Relaxed surfaces of CuTa2S4 (Pmn21)

Miller indices refer to the conventional cell with roughly a = 3.3 Å, b = 5.8 Å, c = 13.1 Å. A slab's termination, or an adsorbate's site, needn't be the most stable one. Unless it was free, the lattice is the bulk crystal's, which may come from another functional.

A (001) slab (2 Cu, 8 S and 4 Ta atoms), relaxed in r2SCAN with the first 7 atoms held:
14
Lattice="3.3572 0 0 0 5.8078 0 0 0 25.7194" pbc="T T F"
S 0 0.504 10.546
S 1.679 3.323 10.621
Cu 1.679 5.294 11.796
S 0 2.448 13.923
S 1.679 5.334 13.986
Ta 0 0.584 15.487
Ta 1.679 3.328 15.499
S 0 0.486 7.499
S 1.679 3.362 7.453
Ta 0 2.469 9.013
Ta 1.679 5.25 8.993
S 0 2.495 17.119
S 1.679 5.292 17.064
Cu 0 0.519 18.148
